Relaxed surfaces of ScAlZn11 (Imm2)

Miller indices refer to the conventional cell with roughly a = 8.7 Å, b = 5.2 Å, c = 8.7 Å. A slab's termination, or an adsorbate's site, needn't be the most stable one. Unless it was free, the lattice is the bulk crystal's, which may come from another functional.

A (110) slab (2 Al, 2 Sc and 22 Zn atoms), relaxed in RPBE with the first 13 atoms held:
26
Lattice="6.8227 0 0 1.05 6.7414 0 0 0 23.718" pbc="T T F"
Zn 2.767 0.609 10.397
Zn 5.297 1.628 10.395
Al 1.061 2.6 10.397
Zn 2.42 5.007 10.398
Sc 5.845 4.982 10.397
Zn 3.602 3.093 11.727
Zn 0.005 0.012 11.991
Zn 4.278 0.756 12.662
Zn 6.07 2.655 12.667
Zn 1.399 4.133 12.672
Zn 3.556 5.59 12.667
Zn 1.742 1.5 13.343
Zn 6.017 5.161 13.607
Zn 1.901 1.632 7.808
Zn 4.394 0.638 8.1
Zn 6.229 2.614 8.086
Zn 1.289 4.266 8.115
Zn 3.527 5.769 8.088
Zn 3.799 3.266 8.708
Zn 0.018 0.032 8.787
Sc 3.745 3.186 14.671
Al 5.915 0.982 14.897
Zn 1.914 5.649 14.988
Zn 7.233 3.434 15.182
Zn 4.508 6.584 15.198
Zn 1.573 1.325 15.955

A (110) slab with Cl added as an adsorbate (2 Al, 1 Cl, 2 Sc and 22 Zn atoms), relaxed in RPBE with the first 13 atoms held:
27
Lattice="6.8227 0 0 1.05 6.7414 0 0 0 23.718" pbc="T T F"
Zn 1.901 1.632 6.558
Zn 4.394 0.638 6.85
Zn 6.229 2.614 6.836
Zn 3.527 5.769 6.838
Zn 1.289 4.266 6.865
Zn 0.018 0.032 7.537
Zn 3.799 3.266 7.458
Zn 2.767 0.609 9.147
Zn 5.297 1.628 9.145
Al 1.061 2.6 9.147
Zn 2.42 5.007 9.148
Sc 5.845 4.982 9.147
Zn 3.602 3.093 10.477
Zn 7.86 6.737 10.731
Zn 4.316 0.692 11.389
Zn 6.041 2.733 11.504
Zn 1.379 4.169 11.456
Zn 3.606 5.556 11.548
Zn 1.791 1.537 11.798
Zn 6.033 5.169 12.549
Al 5.92 0.957 13.592
Sc 3.73 3.175 13.707
Zn 1.872 5.66 13.691
Zn 7.276 3.405 13.96
Zn 4.508 6.68 13.969
Zn 1.499 1.269 14.58
Cl 4.174 3.62 15.963

A (110) slab with OH added as an adsorbate (2 Al, 1 H, 1 O, 2 Sc and 22 Zn atoms), relaxed in RPBE with the first 13 atoms held:
28
Lattice="6.8227 0 0 1.05 6.7414 0 0 0 23.718" pbc="T T F"
Zn 1.901 1.632 6.558
Zn 4.394 0.638 6.85
Zn 6.229 2.614 6.836
Zn 3.527 5.769 6.838
Zn 1.289 4.266 6.865
Zn 0.018 0.032 7.537
Zn 3.799 3.266 7.458
Zn 2.767 0.609 9.147
Zn 5.297 1.628 9.145
Al 1.061 2.6 9.147
Zn 2.42 5.007 9.148
Sc 5.845 4.982 9.147
Zn 3.602 3.093 10.477
Zn 6.813 0.029 10.64
Zn 1.337 4.232 11.401
Zn 3.596 5.611 11.426
Zn 4.346 0.738 11.585
Zn 6.056 2.7 11.58
Zn 1.807 1.547 11.755
Zn 6.022 5.164 12.623
Sc 3.684 3.198 13.491
Al 5.81 1.079 13.84
Zn 0.654 3.365 13.846
Zn 1.702 5.658 13.775
Zn 4.249 6.191 14.013
Zn 1.536 1.198 14.492
O 4.762 2.143 15.024
H 4.124 1.634 15.561

A (110) slab with OH added as an adsorbate (2 Al, 1 H, 1 O, 2 Sc and 22 Zn atoms), relaxed in RPBE with the first 13 atoms held:
28
Lattice="6.8227 0 0 1.05 6.7414 0 0 0 23.718" pbc="T T F"
Zn 1.901 1.632 6.558
Zn 4.394 0.638 6.85
Zn 6.229 2.614 6.836
Zn 3.527 5.769 6.838
Zn 1.289 4.266 6.865
Zn 0.018 0.032 7.537
Zn 3.799 3.266 7.458
Zn 2.767 0.609 9.147
Zn 5.297 1.628 9.145
Al 1.061 2.6 9.147
Zn 2.42 5.007 9.148
Sc 5.845 4.982 9.147
Zn 3.602 3.093 10.477
Zn 6.819 0.003 10.719
Zn 4.321 0.683 11.378
Zn 1.373 4.177 11.444
Zn 6.036 2.739 11.506
Zn 3.609 5.551 11.555
Zn 1.794 1.541 11.803
Zn 6.033 5.17 12.559
Al 5.921 0.957 13.577
Zn 1.866 5.659 13.68
Sc 3.735 3.19 13.797
Zn 7.29 3.401 13.946
Zn 4.509 6.697 13.955
Zn 1.487 1.256 14.572
O 4.086 3.563 15.595
H 4.056 3.642 16.554

A (110) slab (2 Al, 2 Sc and 22 Zn atoms), relaxed in RPBE with the first 13 atoms held:
26
Lattice="6.8227 0 0 1.05 6.7414 0 0 0 23.718" pbc="T T F"
Zn 1.901 1.632 6.558
Zn 4.394 0.638 6.85
Zn 6.229 2.614 6.836
Zn 3.527 5.769 6.838
Zn 1.289 4.266 6.865
Zn 0.018 0.032 7.537
Zn 3.799 3.266 7.458
Zn 2.767 0.609 9.147
Zn 5.297 1.628 9.145
Al 1.061 2.6 9.147
Zn 2.42 5.007 9.148
Sc 5.845 4.982 9.147
Zn 3.602 3.093 10.477
Zn 7.854 6.722 10.712
Zn 4.335 0.716 11.448
Zn 6.083 2.734 11.482
Zn 1.406 4.186 11.508
Zn 3.623 5.585 11.52
Zn 1.782 1.525 11.804
Zn 6.043 5.169 12.599
Sc 3.727 3.152 13.431
Al 5.95 0.994 13.635
Zn 1.949 5.654 13.771
Zn 7.285 3.434 14.005
Zn 4.54 6.652 14.01
Zn 1.578 1.321 14.575

A (011) slab (2 Al, 2 Sc and 22 Zn atoms), relaxed in RPBE with the first 12 atoms held:
26
Lattice="6.8227 0 0 -0.9893 6.7506 0 0 0 23.6656" pbc="T T F"
Al -0.978 6.741 10.341
Zn 2.552 1.25 10.994
Zn 0.349 2.655 10.994
Zn 4.967 4.045 10.994
Zn 3.257 6.02 10.994
Zn 0.727 5.267 11.681
Zn 5.02 1.558 11.985
Zn 3.228 0.15 13.258
Zn 0.692 1.158 13.262
Sc 2.756 3.515 13.274
Zn 6.153 3.535 13.258
Zn 4.788 5.898 13.262
Zn -0.805 6.591 7.675
Zn 1.27 1.935 8.478
Zn 4.103 5.213 8.478
Zn -0.155 4.216 8.741
Zn 1.64 6.292 8.741
Sc 4.845 1.709 9.03
Zn 2.521 3.718 9.857
Zn 0.68 5.308 14.814
Al 4.792 1.755 14.884
Zn 2.318 1.12 15.583
Zn 0.488 2.808 15.567
Zn 5.061 4.295 15.583
Zn 3.126 5.861 15.567
Zn 6.659 0.142 15.846

A (011) slab with Cl added as an adsorbate (2 Al, 1 Cl, 2 Sc and 22 Zn atoms), relaxed in RPBE with the first 13 atoms held:
27
Lattice="6.8227 0 0 -0.9893 6.7506 0 0 0 23.6656" pbc="T T F"
Zn 6.659 0.142 6.569
Zn 2.318 1.12 6.833
Zn 0.488 2.808 6.848
Zn 5.061 4.295 6.833
Zn 3.126 5.861 6.848
Al 4.792 1.755 7.531
Zn 0.68 5.308 7.601
Sc 2.756 3.515 9.141
Zn 3.228 0.15 9.158
Zn 0.692 1.158 9.154
Zn 6.153 3.535 9.158
Zn 4.788 5.898 9.154
Zn 5.02 1.558 10.431
Zn 0.771 5.23 10.683
Zn 0.4 2.681 11.43
Zn 3.239 5.966 11.43
Zn 2.577 1.271 11.542
Zn 4.95 4.017 11.541
Al 6.813 0.009 11.827
Zn 2.526 3.713 12.588
Sc 4.879 1.68 13.668
Zn -0.071 4.187 13.658
Zn 1.681 6.214 13.658
Zn 1.282 1.892 13.929
Zn 4.148 5.206 13.928
Zn -0.706 6.506 14.608
Cl 4.389 2.098 15.921

A (011) slab with OH added as an adsorbate (2 Al, 1 H, 1 O, 2 Sc and 22 Zn atoms), relaxed in RPBE with the first 13 atoms held:
28
Lattice="6.8227 0 0 -0.9893 6.7506 0 0 0 23.6656" pbc="T T F"
Zn 6.659 0.142 6.569
Zn 2.318 1.12 6.833
Zn 0.488 2.808 6.848
Zn 5.061 4.295 6.833
Zn 3.126 5.861 6.848
Al 4.792 1.755 7.531
Zn 0.68 5.308 7.601
Sc 2.756 3.515 9.141
Zn 3.228 0.15 9.158
Zn 0.692 1.158 9.154
Zn 6.153 3.535 9.158
Zn 4.788 5.898 9.154
Zn 5.02 1.558 10.431
Zn 0.763 5.236 10.674
Zn 0.401 2.686 11.424
Zn 3.234 5.963 11.423
Zn 2.58 1.28 11.542
Zn 4.941 4.012 11.543
Al 6.81 0.012 11.834
Zn 2.519 3.718 12.596
Zn -0.076 4.196 13.639
Zn 1.67 6.217 13.638
Sc 4.859 1.697 13.749
Zn 1.265 1.894 13.921
Zn 4.142 5.225 13.92
Zn -0.703 6.502 14.604
O 4.467 2.045 15.543
H 4.47 2.071 16.506

A (011) slab (2 Al, 2 Sc and 22 Zn atoms), relaxed in RPBE with the first 13 atoms held:
26
Lattice="6.8227 0 0 -0.9893 6.7506 0 0 0 23.6656" pbc="T T F"
Zn 6.659 0.142 6.569
Zn 2.318 1.12 6.833
Zn 0.488 2.808 6.848
Zn 5.061 4.295 6.833
Zn 3.126 5.861 6.848
Al 4.792 1.755 7.531
Zn 0.68 5.308 7.601
Sc 2.756 3.515 9.141
Zn 3.228 0.15 9.158
Zn 0.692 1.158 9.154
Zn 6.153 3.535 9.158
Zn 4.788 5.898 9.154
Zn 5.02 1.558 10.431
Zn 0.785 5.217 10.682
Zn 2.535 1.284 11.512
Zn 0.371 2.705 11.484
Zn 4.931 4.056 11.513
Zn 3.211 5.99 11.483
Al -0.987 6.749 11.84
Zn 2.522 3.716 12.657
Sc 4.876 1.682 13.392
Zn -0.153 4.214 13.717
Zn 1.641 6.29 13.716
Zn 1.262 1.941 13.981
Zn 4.095 5.222 13.98
Zn -0.802 6.588 14.622
